Relaxed structures from a DFT study of the bcc Mo(110) / 28.5 O atoms per nm² / bcc Mo(110) junction

They can include metastable forms and reference structures, such as a clean host or a free molecule. Learned potentials proposed many of the starting structures, and made any amorphous part.

One of the parted halves (Mo40O8), relaxed in r2SCAN with the first 16 atoms held:
48
Lattice="7.7178 0 0 2.5726 7.2764 0 0 0 37" pbc="T T F"
Mo 3.859 0 6.5
Mo 1.286 0.91 6.5
Mo 6.432 1.819 6.5
Mo 3.859 2.729 6.5
Mo 1.286 3.638 6.5
Mo 6.432 4.548 6.5
Mo 3.859 5.457 6.5
Mo 9.004 6.367 6.5
Mo 0 0 8.728
Mo 5.145 0.91 8.728
Mo 2.573 1.819 8.728
Mo 7.718 2.729 8.728
Mo 5.145 3.638 8.728
Mo 2.573 4.548 8.728
Mo 7.718 5.457 8.728
Mo 5.145 6.367 8.728
Mo 1.289 0.903 10.949
Mo 6.434 1.813 10.949
Mo 3.862 2.722 10.949
Mo 1.289 3.632 10.949
Mo 6.434 4.542 10.949
Mo 3.861 5.451 10.949
Mo 9.007 6.361 10.949
Mo 6.434 7.27 10.949
Mo 5.171 0.874 13.199
Mo 2.599 1.784 13.199
Mo 7.744 2.693 13.199
Mo 5.172 3.603 13.199
Mo 2.599 4.512 13.199
Mo 7.744 5.422 13.199
Mo 5.171 6.331 13.199
Mo 2.599 7.241 13.199
Mo 1.356 0.804 15.448
Mo 6.5 1.713 15.448
Mo 3.928 2.623 15.448
Mo 1.355 3.533 15.448
Mo 6.501 4.442 15.448
Mo 3.928 5.352 15.449
Mo 9.074 6.261 15.448
Mo 6.5 7.171 15.448
O 7.438 0.389 16.607
O 4.864 1.298 16.607
O 2.292 2.208 16.607
O 7.437 3.118 16.607
O 4.865 4.028 16.607
O 2.292 4.937 16.607
O 7.438 5.847 16.607
O 4.865 6.756 16.607

One of the parted halves (Mo42O8), relaxed in r2SCAN with the first 16 atoms held:
50
Lattice="7.7178 0 0 2.5726 7.2764 0 0 0 37" pbc="T T F"
Mo 5.348 0.747 27.576
Mo 2.775 1.656 27.576
Mo 7.92 2.566 27.576
Mo 5.348 3.476 27.576
Mo 2.775 4.385 27.576
Mo 7.92 5.295 27.576
Mo 5.348 6.204 27.576
Mo 2.775 7.114 27.576
Mo 1.489 0.747 29.804
Mo 6.634 1.656 29.804
Mo 4.061 2.566 29.804
Mo 1.489 3.476 29.804
Mo 6.634 4.385 29.804
Mo 4.061 5.295 29.804
Mo 9.207 6.204 29.804
Mo 6.634 7.114 29.804
O 1.25 0.013 17.533
O 6.139 5.399 17.81
Mo 5.239 6.566 18.631
Mo 7.708 0.159 18.89
O 3.126 1.068 19.497
O 8.19 1.969 19.52
O 5.78 0.238 19.554
O 3.055 3.967 19.645
O 5.651 3.043 19.671
O 8.222 4.834 19.707
Mo 3.943 5.44 20.721
Mo 4.012 2.689 20.839
Mo 6.5 4.523 20.758
Mo 1.499 0.842 20.926
Mo 6.587 1.767 20.901
Mo 1.442 3.551 20.872
Mo 9.083 6.207 20.959
Mo 6.647 7.255 20.957
Mo 5.326 0.761 23.144
Mo 7.893 2.583 23.109
Mo 5.319 3.522 23.051
Mo 2.745 4.398 23.1
Mo 7.876 5.303 23.129
Mo 5.319 6.227 23.09
Mo 2.77 7.121 23.115
Mo 2.773 1.691 23.151
Mo 6.638 1.668 25.346
Mo 4.058 2.57 25.348
Mo 6.627 4.389 25.348
Mo 4.07 5.292 25.347
Mo 1.491 0.747 25.352
Mo 1.49 3.483 25.36
Mo 9.209 6.201 25.358
Mo 6.635 7.113 25.363

One of the parted halves (Mo43O10), relaxed in r2SCAN with the first 16 atoms held:
53
Lattice="7.7178 0 0 2.5726 7.2764 0 0 0 37" pbc="T T F"
Mo 3.859 0 6.5
Mo 1.286 0.91 6.5
Mo 6.432 1.819 6.5
Mo 3.859 2.729 6.5
Mo 1.286 3.638 6.5
Mo 6.432 4.548 6.5
Mo 3.859 5.457 6.5
Mo 9.004 6.367 6.5
Mo 0 0 8.728
Mo 5.145 0.91 8.728
Mo 2.573 1.819 8.728
Mo 7.718 2.729 8.728
Mo 5.145 3.638 8.728
Mo 2.573 4.548 8.728
Mo 7.718 5.457 8.728
Mo 5.145 6.367 8.728
Mo 3.856 0.007 10.949
Mo 6.423 1.822 10.95
Mo 1.288 3.63 10.947
Mo 3.864 5.453 10.946
Mo 9.013 6.356 10.946
Mo 1.292 0.907 10.952
Mo 3.854 2.735 10.959
Mo 6.433 4.544 10.953
Mo 5.166 0.881 13.181
Mo 2.594 1.809 13.201
Mo 7.733 2.701 13.188
Mo 5.148 3.616 13.199
Mo 2.591 4.523 13.243
Mo 7.726 5.425 13.158
Mo 5.166 6.345 13.191
Mo 2.6 7.257 13.158
Mo 1.404 0.842 15.408
Mo 6.539 1.729 15.395
Mo 6.453 4.412 15.405
Mo 3.901 5.379 15.449
Mo 6.478 7.144 15.397
Mo 1.339 3.565 15.45
Mo 9.027 6.328 15.455
Mo 3.971 2.567 15.569
O 2.247 5.002 16.629
O 7.492 0.431 16.664
O 2.227 2.271 16.739
O 4.832 4.112 16.736
O 7.381 5.81 16.667
O 7.244 3.126 16.781
O 4.925 6.945 16.784
Mo 5.759 0.037 17.776
Mo 3.437 1.037 17.955
Mo 5.591 2.56 17.953
O 3.963 2.58 18.932
O 6.541 1.384 19.003
O 6.802 7.028 19.005

One of the parted halves (Mo39O6), relaxed in r2SCAN with the first 16 atoms held:
45
Lattice="7.7178 0 0 2.5726 7.2764 0 0 0 37" pbc="T T F"
Mo 5.348 0.747 27.576
Mo 2.775 1.656 27.576
Mo 7.92 2.566 27.576
Mo 5.348 3.476 27.576
Mo 2.775 4.385 27.576
Mo 7.92 5.295 27.576
Mo 5.348 6.204 27.576
Mo 2.775 7.114 27.576
Mo 1.489 0.747 29.804
Mo 6.634 1.656 29.804
Mo 4.061 2.566 29.804
Mo 1.489 3.476 29.804
Mo 6.634 4.385 29.804
Mo 4.061 5.295 29.804
Mo 9.207 6.204 29.804
Mo 6.634 7.114 29.804
O 3.201 1.189 19.748
O 5.922 0.177 19.803
O 8.249 1.916 19.783
O 5.485 3.258 19.795
O 2.829 4.563 20.806
O 5.116 6.16 20.834
Mo 1.508 0.626 20.92
Mo 6.523 1.788 20.927
Mo 3.894 2.691 20.852
Mo 8.895 3.391 20.937
Mo 6.854 7.199 20.911
Mo 6.459 4.473 21.029
Mo 9.388 6.179 21.023
Mo 5.313 0.764 23.116
Mo 2.749 1.637 23.089
Mo 7.903 2.599 23.116
Mo 2.836 4.352 23.077
Mo 7.938 5.317 23.127
Mo 5.307 6.167 23.094
Mo 2.733 7.154 23.127
Mo 5.336 3.47 23.171
Mo 1.491 0.755 25.348
Mo 1.512 3.481 25.346
Mo 4.052 5.303 25.323
Mo 9.206 6.204 25.337
Mo 6.61 7.1 25.349
Mo 6.628 1.655 25.391
Mo 4.057 2.561 25.365
Mo 6.647 4.392 25.361

One of the parted halves (Mo42O8), relaxed in r2SCAN with the first 16 atoms held:
50
Lattice="7.7178 0 0 2.5726 7.2764 0 0 0 37" pbc="T T F"
Mo 3.859 0 6.5
Mo 1.286 0.91 6.5
Mo 6.432 1.819 6.5
Mo 3.859 2.729 6.5
Mo 1.286 3.638 6.5
Mo 6.432 4.548 6.5
Mo 3.859 5.457 6.5
Mo 9.004 6.367 6.5
Mo 0 0 8.728
Mo 5.145 0.91 8.728
Mo 2.573 1.819 8.728
Mo 7.718 2.729 8.728
Mo 5.145 3.638 8.728
Mo 2.573 4.548 8.728
Mo 7.718 5.457 8.728
Mo 5.145 6.367 8.728
Mo 1.284 0.911 10.941
Mo 6.428 1.822 10.946
Mo 6.429 4.541 10.944
Mo 3.855 0 10.952
Mo 3.849 2.733 10.958
Mo 1.292 3.635 10.957
Mo 3.861 5.454 10.956
Mo 8.999 6.356 10.959
Mo 5.149 0.904 13.19
Mo 2.6 1.797 13.213
Mo 7.76 2.723 13.176
Mo 5.172 3.627 13.204
Mo 7.743 5.442 13.195
Mo 5.145 6.335 13.152
Mo 2.592 7.264 13.16
Mo 2.598 4.504 13.255
Mo 1.271 0.77 15.348
Mo 6.555 1.82 15.343
Mo 6.473 4.476 15.433
Mo 9.047 6.26 15.408
Mo 6.415 7.182 15.379
Mo 1.419 3.501 15.546
Mo 3.903 5.335 15.464
Mo 3.973 2.584 15.585
O 7.415 3.195 16.597
O 2.264 4.982 16.634
O 7.287 0.514 16.745
O 4.86 4.057 16.661
O 7.439 6.054 16.781
O 4.789 6.959 16.812
Mo 5.358 0.59 17.408
Mo 2.677 1.455 17.68
O 1.769 2.614 18.502
O 4.099 0.735 18.767

One of the parted halves (Mo40O8), relaxed in r2SCAN with the first 16 atoms held:
48
Lattice="7.7178 0 0 2.5726 7.2764 0 0 0 37" pbc="T T F"
Mo 5.348 0.747 27.576
Mo 2.775 1.656 27.576
Mo 7.92 2.566 27.576
Mo 5.348 3.476 27.576
Mo 2.775 4.385 27.576
Mo 7.92 5.295 27.576
Mo 5.348 6.204 27.576
Mo 2.775 7.114 27.576
Mo 1.489 0.747 29.804
Mo 6.634 1.656 29.804
Mo 4.061 2.566 29.804
Mo 1.489 3.476 29.804
Mo 6.634 4.385 29.804
Mo 4.061 5.295 29.804
Mo 9.207 6.204 29.804
Mo 6.634 7.114 29.804
O 5.628 0.358 19.698
O 3.055 1.267 19.698
O 8.2 2.178 19.698
O 5.627 3.086 19.698
O 3.055 3.996 19.697
O 8.2 4.906 19.698
O 5.628 5.815 19.698
O 3.055 6.725 19.698
Mo 1.419 0.853 20.856
Mo 6.565 1.763 20.856
Mo 3.991 2.672 20.856
Mo 1.419 3.582 20.857
Mo 6.564 4.491 20.856
Mo 3.992 5.401 20.856
Mo 9.136 6.31 20.857
Mo 6.564 7.22 20.856
Mo 5.321 0.783 23.106
Mo 2.748 1.692 23.106
Mo 7.894 2.602 23.106
Mo 5.321 3.511 23.106
Mo 2.748 4.421 23.106
Mo 7.893 5.331 23.106
Mo 5.321 6.24 23.106
Mo 2.748 7.15 23.106
Mo 1.486 0.753 25.356
Mo 6.631 1.663 25.356
Mo 4.058 2.572 25.356
Mo 1.486 3.482 25.356
Mo 6.631 4.392 25.356
Mo 4.059 5.301 25.356
Mo 9.204 6.211 25.356
Mo 6.631 7.12 25.356

One of the parted halves (Mo42O9), relaxed in r2SCAN with the first 16 atoms held:
51
Lattice="7.7178 0 0 2.5726 7.2764 0 0 0 37" pbc="T T F"
Mo 3.859 0 6.5
Mo 1.286 0.91 6.5
Mo 6.432 1.819 6.5
Mo 3.859 2.729 6.5
Mo 1.286 3.638 6.5
Mo 6.432 4.548 6.5
Mo 3.859 5.457 6.5
Mo 9.004 6.367 6.5
Mo 0 0 8.728
Mo 5.145 0.91 8.728
Mo 2.573 1.819 8.728
Mo 7.718 2.729 8.728
Mo 5.145 3.638 8.728
Mo 2.573 4.548 8.728
Mo 7.718 5.457 8.728
Mo 5.145 6.367 8.728
Mo 1.285 0.903 10.944
Mo 6.425 1.823 10.95
Mo 3.852 2.723 10.949
Mo 6.427 4.542 10.942
Mo 9 6.354 10.947
Mo 3.85 0.003 10.957
Mo 1.291 3.633 10.958
Mo 3.86 5.451 10.96
Mo 5.163 0.879 13.184
Mo 2.593 1.8 13.233
Mo 7.756 2.712 13.164
Mo 5.169 3.623 13.212
Mo 2.603 4.503 13.219
Mo 7.737 5.439 13.185
Mo 5.162 6.342 13.178
Mo 2.591 7.261 13.171
Mo 1.318 0.765 15.396
Mo 6.521 1.77 15.359
Mo 6.442 4.416 15.402
Mo 3.902 5.355 15.435
Mo 9.069 6.237 15.395
Mo 6.493 7.194 15.432
Mo 1.328 3.578 15.499
Mo 3.973 2.537 15.55
O 7.381 3.166 16.613
O 4.824 4.049 16.624
O 2.277 4.964 16.625
O 7.277 0.465 16.743
O 2.206 2.265 16.825
O 4.884 6.867 16.753
O 7.585 6.169 16.856
Mo 5.308 0.779 17.458
Mo 2.734 0.955 18.202
O 4.329 1.681 18.825
O 2.034 0.139 19.492

One of the parted halves (Mo40O7), relaxed in r2SCAN with the first 16 atoms held:
47
Lattice="7.7178 0 0 2.5726 7.2764 0 0 0 37" pbc="T T F"
Mo 5.348 0.747 27.576
Mo 2.775 1.656 27.576
Mo 7.92 2.566 27.576
Mo 5.348 3.476 27.576
Mo 2.775 4.385 27.576
Mo 7.92 5.295 27.576
Mo 5.348 6.204 27.576
Mo 2.775 7.114 27.576
Mo 1.489 0.747 29.804
Mo 6.634 1.656 29.804
Mo 4.061 2.566 29.804
Mo 1.489 3.476 29.804
Mo 6.634 4.385 29.804
Mo 4.061 5.295 29.804
Mo 9.207 6.204 29.804
Mo 6.634 7.114 29.804
O 7.638 0.248 19.723
O 5.029 1.202 19.707
O 7.685 2.953 19.69
O 5.048 3.874 19.725
O 2.484 4.733 19.69
O 7.616 5.718 19.699
O 5.019 6.653 19.707
Mo 1.567 3.36 20.83
Mo 6.651 7.083 20.821
Mo 1.527 0.644 20.933
Mo 6.705 1.571 20.86
Mo 4.14 2.491 20.935
Mo 6.712 4.297 20.856
Mo 4.113 5.196 20.861
Mo 9.256 6.098 20.856
Mo 5.371 0.708 23.113
Mo 2.794 1.63 23.13
Mo 7.941 2.542 23.114
Mo 5.365 3.442 23.098
Mo 2.793 4.36 23.115
Mo 7.946 5.261 23.084
Mo 5.377 6.171 23.114
Mo 2.801 7.089 23.098
Mo 6.635 1.651 25.346
Mo 4.066 5.292 25.346
Mo 1.491 0.747 25.355
Mo 4.057 2.561 25.354
Mo 1.487 3.477 25.358
Mo 6.637 4.379 25.361
Mo 9.208 6.198 25.362
Mo 6.64 7.106 25.351
